Relaxed surfaces of CaGa2Rh3 (P6/mmm)

Miller indices refer to the conventional cell with roughly a = 5.5 Å, c = 3.8 Å. A slab's termination, or an adsorbate's site, needn't be the most stable one. Unless it was free, the lattice is the bulk crystal's, which may come from another functional.

A (10-10) slab (3 Ca, 6 Ga and 9 Rh atoms), relaxed in PBEsol with the first 6 atoms held:
18
Lattice="3.8032 0 0 0 5.5345 0 0 0 27.8015" pbc="T T F"
Rh 1.902 0 12.303
Ca 0 2.767 12.303
Ga 0 0 13.901
Rh 1.902 1.384 14.7
Rh 1.902 4.151 14.7
Ga 0 2.767 15.498
Rh 1.902 2.767 7.53
Ca 0 0 7.746
Ga 0 2.767 9.045
Rh 1.902 1.385 9.889
Rh 1.902 4.149 9.889
Ga 0 0 10.741
Ca 0 0 17.045
Rh 1.902 2.767 17.1
Ga 0 2.767 18.855
Rh 1.902 1.296 19.314
Rh 1.902 4.238 19.314
Ga 0 0 20.199

A (10-10) slab (6 Ca, 12 Ga and 18 Rh atoms), relaxed in PBEsol:
36
Lattice="6.7153 0 0 2.4075 6.2689 0 0 0 29.3991" pbc="T T F"
Rh 3.356 0.021 7.647
Ca 0.015 0.004 8.021
Ga 6.673 4.534 9.043
Ga 2.443 1.733 9.11
Rh 4.56 0.663 9.923
Rh 4.58 5.593 9.926
Rh 6.903 2.301 10.003
Rh 2.202 3.995 10.003
Ga 4.546 3.128 10.414
Ga 0.017 0.015 10.949
Rh 5.547 1.687 12.289
Rh 3.565 4.582 12.285
Ca 6.738 4.696 12.261
Ca 2.344 1.621 12.377
Ga 9.08 6.244 13.779
Ga 4.602 3.162 14.027
Rh 4.498 0.784 14.7
Rh 6.82 2.279 14.726
Rh 2.344 3.918 14.7
Rh 4.584 5.557 14.673
Ga 6.802 4.674 15.372
Ga 2.323 1.592 15.62
Ca 9.06 6.215 17.022
Ca 4.666 3.14 17.139
Rh 7.839 3.254 17.114
Rh 5.857 6.149 17.11
Ga 2.264 1.553 18.45
Ga 6.857 4.708 18.986
Rh 2.486 3.841 19.396
Rh 4.501 5.535 19.396
Rh 4.436 0.904 19.476
Rh 6.823 2.243 19.473
Ga 8.96 6.104 20.289
Ga 4.73 3.302 20.356
Ca 2.266 1.564 21.378
Rh 5.64 1.546 21.753

A (11-21) slab (10 Ca, 20 Ga and 30 Rh atoms), relaxed in PBEsol:
60
Lattice="6.7153 0 0 0.2536 13.4282 0 0 0 26.2081" pbc="T T F"
Rh 6.564 0.148 7.811
Ga 2.153 0.001 8.526
Ga 6.799 4.608 8.536
Ga 6.909 11.255 8.539
Ga 2.286 6.744 8.551
Rh 4.624 5.671 8.744
Rh 0.951 2.244 8.754
Ca 4.508 2.272 8.818
Rh 1.222 8.908 8.76
Rh 4.725 12.505 8.78
Ca 4.663 8.918 8.919
Rh 2.313 4.518 9.571
Rh 2.439 11.173 9.599
Rh 3.255 0.163 10.825
Rh 6.626 3.49 10.833
Rh 6.767 10.217 10.847
Ca 6.68 0.045 10.911
Ga 2.142 2.394 10.878
Ga 4.415 4.633 10.907
Rh 3.317 6.847 10.862
Ga 2.259 9.101 10.933
Ga 4.534 11.323 10.907
Ca 6.813 6.736 10.984
Rh 4.399 2.367 11.938
Rh 4.526 9.068 11.972
Ga 4.288 0.156 13.098
Rh 2.099 1.315 13.095
Ga 6.608 2.431 13.094
Ca 2.154 4.648 13.104
Rh 5.512 4.648 13.104
Ga 4.415 6.866 13.114
Rh 2.208 7.981 13.113
Ga 6.735 9.141 13.11
Ca 2.281 11.362 13.104
Rh 5.638 11.362 13.104
Rh 6.497 0.229 14.236
Rh 6.625 6.929 14.27
Ca 4.211 2.56 15.224
Ga 2.049 0.195 15.275
Rh 0.991 2.45 15.346
Ga 6.608 4.664 15.301
Ga 2.165 6.903 15.33
Ca 4.343 9.251 15.297
Ga 6.742 11.402 15.301
Rh 4.397 5.807 15.375
Rh 1.053 9.134 15.383
Rh 4.51 12.508 15.361
Rh 1.995 4.779 16.637
Rh 2.122 11.552 16.609
Ca 6.36 0.379 17.289
Rh 3.086 0.389 17.448
Ca 6.516 7.025 17.39
Rh 6.552 10.219 17.428
Rh 6.399 3.625 17.464
Rh 3.357 7.053 17.454
Ga 2.022 2.553 17.657
Ga 4.224 4.689 17.672
Ga 2.155 9.296 17.682
Ga 4.368 11.47 17.669
Rh 4.459 9.148 18.397

A (20-21) slab (12 Ca, 24 Ga and 36 Rh atoms), relaxed in PBEsol:
72
Lattice="9.4068 0 0 -3.2563 10.5793 0 0 0 27.1853" pbc="T T F"
Ca 0.036 0.02 7.939
Ga 3.096 3.827 8.122
Ga 1.558 9.189 8.069
Rh 0.845 3.064 8.613
Rh 6.262 0.553 8.697
Rh 5.341 2.966 8.708
Rh 4.451 5.842 8.703
Ga 6.266 7.555 8.723
Rh 3.854 8.347 8.706
Rh -0.745 8.543 8.661
Ga 7.777 2.56 8.751
Ca 3.271 0.975 9.686
Ca 1.435 6.257 9.655
Ga 6.25 4.815 9.998
Ga 4.448 10.07 10.352
Rh -0.127 1.417 10.509
Rh -1.664 6.723 10.546
Rh -2.589 9.33 10.494
Rh 2.101 9.301 10.515
Rh -0.836 4.083 10.564
Rh 3.814 4.091 10.583
Ga 1.493 3.292 10.915
Ga -0.24 8.68 11.007
Ca 6.235 1.98 11.628
Ca 4.604 7.153 11.554
Ga 1.466 0.432 12.155
Ga -0.219 5.741 12.338
Rh 6.837 5.006 12.482
Rh 3.033 2.339 12.58
Rh 2.146 5.033 12.557
Rh 1.375 7.625 12.565
Rh 5.304 10.323 12.632
Rh 0.593 10.358 12.595
Ga 2.923 9.559 12.83
Ga 4.491 4.304 12.939
Ca -0.12 2.818 13.573
Ca -1.87 8.151 13.613
Ga 2.925 6.665 14.246
Ga 4.494 1.41 14.356
Rh 2.113 0.646 14.553
Rh 6.823 0.611 14.59
Rh 6.041 3.344 14.62
Rh 5.271 5.936 14.629
Rh 4.383 8.63 14.605
Rh 0.58 5.963 14.703
Ga 7.635 5.228 14.848
Ga 5.951 10.537 15.031
Ca 2.812 3.816 15.631
Ca 1.182 8.989 15.558
Ga 7.656 2.289 16.178
Ga 5.924 7.677 16.27
Rh -0.326 4.246 16.64
Rh -1.154 6.886 16.621
Rh 3.603 6.878 16.602
Rh 0.599 1.639 16.691
Rh 5.316 1.668 16.671
Rh -1.863 9.552 16.676
Ga 2.969 0.899 16.834
Ga 1.167 6.154 17.187
Ca 5.982 4.712 17.53
Ca 4.145 9.994 17.5
Ga -0.36 8.409 18.434
Rh 8.161 2.425 18.524
Rh 3.563 2.622 18.479
Ga 1.15 3.414 18.463
Rh 2.965 5.127 18.482
Rh 2.076 8.003 18.478
Rh 1.155 10.416 18.489
Rh 6.572 7.905 18.572
Ga 5.858 1.78 19.117
Ga 4.32 7.142 19.063
Ca 1.23 0.369 19.246

A (30-31) slab (14 Ca, 28 Ga and 42 Rh atoms), relaxed in PBEsol:
84
Lattice="11.0691 0 0 2.7673 12.3754 0 0 0 25.3309" pbc="T T F"
Rh 2.771 1.832 7.706
Ga 8.275 7.618 8.145
Ga 2.787 7.583 8.176
Ga 5.531 11.759 8.166
Rh 4.246 9.604 8.423
Rh 6.812 9.613 8.431
Rh 9.78 9.581 8.423
Rh 12.356 9.569 8.42
Ga 11.073 11.709 8.388
Ca 5.402 3.585 8.558
Ca 11.205 3.552 8.552
Rh 2.768 5.312 9.018
Rh 8.3 5.367 9.02
Ga 2.755 11.214 9.49
Ga 8.31 11.209 9.507
Ga 8.299 2.927 9.619
Rh 1.368 0.881 9.711
Rh 4.172 0.884 9.709
Rh 6.965 0.878 9.806
Rh 9.638 0.88 9.808
Ga 2.77 2.928 9.836
Ca 5.543 7.218 9.891
Ca 11.059 7.183 9.877
Rh 2.755 8.787 10.455
Rh 8.316 8.766 10.452
Rh 6.908 4.32 11.148
Rh 9.694 4.319 11.144
Rh 1.378 4.365 11.238
Rh 4.159 4.366 11.241
Ga 2.772 6.424 11.176
Ga 8.296 6.399 11.204
Ca 5.528 10.615 11.193
Ga 5.507 2.27 11.294
Ga 11.098 2.264 11.294
Ca 11.076 10.557 11.251
Rh 2.745 12.223 11.857
Rh 8.327 12.237 11.86
Ga 8.339 9.905 12.637
Ca 2.767 1.65 12.665
Ca 8.302 1.65 12.665
Ga 5.572 5.791 12.68
Ga 11.032 5.77 12.694
Rh 4.151 7.838 12.665
Rh 9.685 7.838 12.665
Rh 12.446 7.811 12.668
Rh 6.925 7.864 12.663
Ga 2.73 9.884 12.651
Rh 11.044 3.438 13.471
Rh 5.557 3.452 13.474
Ga 5.506 1.036 14.037
Ga 11.097 1.03 14.037
Ca 2.774 5.06 14.138
Ca 8.295 5.118 14.08
Ga 11.075 9.277 14.127
Rh 4.143 11.309 14.09
Rh 6.924 11.31 14.093
Ga 5.53 9.252 14.154
Rh 9.677 11.356 14.187
Rh 12.462 11.355 14.183
Rh 5.547 6.888 14.875
Rh 11.055 6.91 14.879
Ca 2.759 8.457 15.439
Ga 2.765 0.372 15.495
Rh 6.966 2.42 15.523
Rh 9.639 2.422 15.525
Ca 8.312 8.492 15.453
Rh 1.363 2.416 15.622
Rh 4.167 2.419 15.62
Ga 8.305 0.373 15.712
Ga 5.547 4.461 15.841
Ga 11.061 4.466 15.824
Rh 11.071 10.308 16.311
Rh 5.534 10.364 16.313
Ca 2.9 12.09 16.773
Ca 8.166 12.123 16.779
Ga 8.298 3.966 16.943
Rh 1.49 6.062 16.9
Rh 4.056 6.072 16.907
Rh 7.015 6.107 16.911
Rh 9.59 6.094 16.908
Ga 2.771 3.916 17.165
Ga 5.515 8.092 17.154
Ga 11.096 8.057 17.186
Rh 2.764 1.468 17.625

A (21-31) slab (14 Ca, 28 Ga and 42 Rh atoms), relaxed in PBEsol:
84
Lattice="9.4068 0 0 -2.8942 13.115 0 0 0 26.4687" pbc="T T F"
Rh 6.228 10.789 7.716
Ga 4.894 12.806 7.746
Ga 6.419 6.482 7.811
Rh 4.137 6.81 8.422
Rh 0.675 0.225 8.525
Rh 5.544 0.211 8.453
Ca 4.731 3.53 8.591
Rh -0.721 6.86 8.559
Ca 3.435 10.026 8.577
Ga 1.706 7.326 8.701
Ga 3.088 0.749 8.763
Rh 1.488 2.581 9.261
Ga 0.011 4.645 9.267
Rh 0.097 9.151 9.309
Ga -1.346 11.18 9.259
Rh 2.394 5.205 9.818
Rh 0.981 11.761 9.844
Rh 7.073 5.327 9.935
Rh 5.623 11.799 10.029
Ca 7.928 1.828 10.13
Ca 6.448 8.547 10.12
Ga 4.69 5.848 10.562
Ga 3.278 12.407 10.604
Rh 4.604 1.221 10.762
Rh 3.145 7.784 10.762
Ga 3.038 3.138 11.077
Ga 1.624 9.726 11.102
Rh 0.673 3.662 11.515
Rh 5.436 3.681 11.516
Ca 1.542 0.355 11.61
Ca 0.105 6.952 11.598
Rh 4.007 10.247 11.584
Rh -0.747 10.301 11.579
Ga 7.756 4.283 12.089
Ga 6.325 10.882 12.186
Rh 6.262 6.228 12.405
Rh 4.784 12.773 12.516
Ga 6.138 1.602 12.729
Ga 4.691 8.135 12.707
Rh 3.799 2.201 13.234
Rh 8.502 2.201 13.234
Ca 3.076 5.469 13.219
Rh 2.352 8.758 13.234
Rh 7.055 8.758 13.234
Ca 1.628 12.047 13.25
Ga 1.46 2.799 13.74
Ga 0.012 9.382 13.762
Rh -0.081 4.744 13.953
Rh -1.559 11.289 14.064
Ga 7.786 6.635 14.283
Ga 9.248 0.118 14.379
Ca 6.056 4.046 14.859
Rh 5.45 7.216 14.89
Rh 0.697 7.27 14.885
Ca 4.598 10.564 14.871
Rh 2.162 0.721 14.953
Rh 6.925 0.74 14.953
Ga 4.559 1.263 15.392
Ga 3.079 7.791 15.366
Rh 2.994 3.18 15.707
Rh 1.559 9.733 15.707
Ga 1.425 5.11 15.864
Ga 0.013 11.669 15.906
Ca -0.331 2.574 16.339
Ca -1.744 8.969 16.349
Rh -0.92 5.717 16.439
Rh -2.37 12.19 16.533
Rh 3.722 5.756 16.625
Rh 2.31 12.312 16.651
Rh 6.11 1.82 17.208
Ga 6.05 6.336 17.21
Rh 4.606 8.366 17.159
Ga 4.692 12.872 17.202
Ga 4.51 3.653 17.705
Ga 2.998 10.191 17.768
Ca 2.867 0.872 17.878
Rh 6.923 4.177 17.944
Ca 1.269 7.491 17.892
Rh 5.424 10.657 17.909
Rh 2.053 4.19 18.015
Rh 0.566 10.706 18.047
Ga -0.19 4.71 18.723
Ga -1.715 11.035 18.658
Rh 7.882 6.727 18.753

A (21-30) slab (12 Ca, 24 Ga and 36 Rh atoms), relaxed in PBEsol with the first 28 atoms held:
72
Lattice="7.6063 0 0 0 14.643 0 0 0 25.8896" pbc="T T F"
Rh 1.902 3.138 11.133
Rh 5.705 3.138 11.133
Ca 0 10.459 11.133
Ca 3.803 10.459 11.133
Ga 0 7.321 11.737
Ga 3.803 7.321 11.737
Rh 1.902 5.753 12.039
Rh 5.705 5.753 12.039
Rh 1.902 13.074 12.039
Rh 5.705 13.074 12.039
Ga 0 4.184 12.341
Ga 3.803 4.184 12.341
Ca 0 1.046 12.945
Ca 3.803 1.046 12.945
Rh 1.902 8.367 12.945
Rh 5.705 8.367 12.945
Ga 0 12.551 13.549
Ga 3.803 12.551 13.549
Rh 1.902 3.661 13.851
Rh 5.705 3.661 13.851
Rh 1.902 10.982 13.851
Rh 5.705 10.982 13.851
Ga 0 9.413 14.153
Ga 3.803 9.413 14.153
Ca 0 6.276 14.756
Ca 3.803 6.276 14.756
Rh 1.902 13.597 14.756
Rh 5.705 13.597 14.756
Rh 1.879 7.102 7.773
Ca 0.039 0.055 7.937
Ga 0.011 11.327 8.118
Ga 3.79 11.522 8.244
Rh 5.867 2.715 8.507
Rh 1.745 2.825 8.516
Rh 1.953 9.884 8.518
Ga 3.845 8.277 8.59
Ga 7.573 8.363 8.622
Rh 5.656 9.944 8.603
Ca 0.033 5.212 9.441
Ca 3.666 5.198 9.448
Rh 1.799 12.443 9.367
Rh 5.808 12.47 9.353
Ga 3.794 2.061 9.66
Ga 0.006 2.11 10.024
Rh 1.905 0.543 10.242
Rh 5.702 0.539 10.217
Rh 5.705 7.858 10.185
Rh 1.901 7.839 10.256
Ga 3.803 13.598 10.355
Ga 7.605 13.626 10.621
Ga 3.802 3.109 15.268
Ga 0 3.137 15.535
Rh 5.709 1.549 15.648
Rh 5.704 8.896 15.634
Rh 1.899 1.552 15.672
Rh 1.902 8.877 15.704
Ga 3.809 14.624 15.865
Ga 7.597 0.031 16.23
Ca 3.837 11.523 16.448
Ca 7.469 11.537 16.442
Rh 2.005 4.265 16.537
Rh 5.602 4.292 16.522
Rh 1.853 6.791 17.286
Ga 3.769 8.372 17.267
Ga 0.042 8.458 17.299
Rh 5.756 6.851 17.372
Rh 5.548 13.91 17.374
Rh 2.064 14.02 17.383
Ga 7.593 5.212 17.646
Ga 3.814 5.408 17.772
Ca 3.842 2.037 17.952
Rh 5.682 9.632 18.117
